Relaxed crystal structures

FeNbO4 (P2/c), relaxed in r2SCAN:
{"group": "P2/c", "cell": {"a": 5.156, "b": 4.957, "c": 5.536, "beta": 106.66}, "sites": [["Fe", "2f", 0.5, 0.6639, 0.25], ["Nb", "2e", 0, 0.1794, 0.25], ["O", "4g", 0.2326, 0.0394, 0.6128], ["O", "4g", 0.2573, 0.4628, 0.3961]]}

Nb2Mo2O11 (R-3m), relaxed in r2SCAN:
{"group": "R-3m", "cell": {"a": 5.651, "c": 25.641}, "sites": [["Nb", "6c", 0, 0, 0.128], ["Mo", "6c", 0, 0, 0.3869], ["O", "6c", 0, 0, 0.3206], ["O", "9d", 0.5, 0, 0.5], ["O", "18h", 0.162, 0.838, 0.0776]]}

Mn4Nb2O13 (C2/m), relaxed in r2SCAN:
{"group": "C2/m", "cell": {"a": 12.371, "b": 3.808, "c": 9.822, "beta": 101.26}, "sites": [["Nb", "4i", 0.3535, 0, 0.0095], ["Mn", "4i", 0.4082, 0, 0.3885], ["Mn", "4i", 0.7189, 0, 0.3765], ["O", "4i", 0.1814, 0, 0.002], ["O", "4i", 0.8729, 0, 0.3877], ["O", "4i", 0.2506, 0, 0.4093], ["O", "2b", 0.5, 0, 0], ["O", "4i", 0.3827, 0, 0.2014], ["O", "4i", 0.6796, 0, 0.2003], ["O", "4i", 0.5634, 0, 0.4155]]}

Nb2Mo2O11 (Imm2), relaxed in r2SCAN:
{"group": "Imm2", "cell": {"a": 3.746, "b": 27.088, "c": 3.964}, "sites": [["Nb", "4d", 0, 0.0698, 0.06], ["Mo", "4d", 0, 0.6726, 0.4089], ["O", "2a", 0, 0, 0.0091], ["O", "4d", 0, 0.072, 0.5094], ["O", "4d", 0, 0.5893, 0.4967], ["O", "4d", 0, 0.1534, -0.0126], ["O", "4d", 0, 0.6662, 0.9743], ["O", "4d", 0, 0.7337, 0.4641]]}

Nb2Mo2O11 (C2/m), relaxed in r2SCAN:
{"group": "I2/m", "cell": {"a": 3.966, "b": 3.746, "c": 27.075, "beta": 91.47}, "sites": [["Nb", "4i", 0.0663, 0, 0.0697], ["Mo", "4i", 0.4322, 0, 0.6725], ["O", "2a", 0, 0, 0], ["O", "4i", 0.5157, 0, 0.0719], ["O", "4i", 0.5061, 0, 0.5892], ["O", "4i", 0.0075, 0, 0.1533], ["O", "4i", 0.9968, 0, 0.6662], ["O", "4i", 0.4976, 0, 0.7337]]}

Nb2Mo2O11 (C2/m), relaxed in r2SCAN:
{"group": "C2/m", "cell": {"a": 17.335, "b": 7.033, "c": 4.019, "beta": 90.61}, "sites": [["Nb", "4i", 0.1087, 0, 0.06], ["Mo", "4i", 0.3309, 0, 0.0894], ["O", "2a", 0, 0, 0], ["O", "4i", 0.1158, 0, 0.5009], ["O", "8j", 0.1183, 0.2808, -0.0051], ["O", "4i", 0.2307, 0, 0.004], ["O", "4i", 0.3324, 0, 0.5161]]}

Nb2Mo2O11 (C2/m), relaxed in r2SCAN:
{"group": "C2/m", "cell": {"a": 27.926, "b": 3.764, "c": 4.01, "beta": 90.38}, "sites": [["Mo", "4i", 0.0666, 0, 0.0884], ["Nb", "4i", 0.2011, 0, 0.069], ["O", "2a", 0, 0, 0], ["O", "4i", 0.0663, 0, 0.5129], ["O", "4i", 0.5666, 0, 0.0213], ["O", "4i", 0.1335, 0, 0.0109], ["O", "4i", 0.2018, 0, 0.5116], ["O", "4i", 0.2796, 0, -0.0022]]}

Nb2Mo2O11 (C2), relaxed in r2SCAN:
{"group": "C2", "cell": {"a": 27.52, "b": 3.87, "c": 3.978, "beta": 90.31}, "sites": [["Mo", "4c", 0.0666, 0.03, 0.0884], ["Nb", "4c", 0.202, -0.0597, 0.0655], ["O", "2a", 0, 0.9554, 0], ["O", "4c", 0.0663, 0.9898, 0.5186], ["O", "4c", 0.567, 0.9747, 0.0323], ["O", "4c", 0.1335, 0.9524, 0.0083], ["O", "4c", 0.2028, -0.0608, 0.5121], ["O", "4c", 0.2803, -0.0592, 0.994]]}

Nb2Mo2O11 (C2), relaxed in r2SCAN:
{"group": "C2", "cell": {"a": 9.785, "b": 5.635, "c": 9.138, "beta": 110.74}, "sites": [["Nb", "4c", 0.1286, 0, 0.8847], ["Mo", "4c", 0.1114, 0.5088, 0.3381], ["O", "2a", 0, 0.9794, 0], ["O", "4c", 0.0021, 0.2593, 0.7476], ["O", "4c", 0.0061, 0.7735, 0.2805], ["O", "4c", 0.1776, 0.486, 0.5365], ["O", "4c", 0.2414, 0.0145, 0.7345], ["O", "4c", 0.245, 0.7305, 0.9856]]}
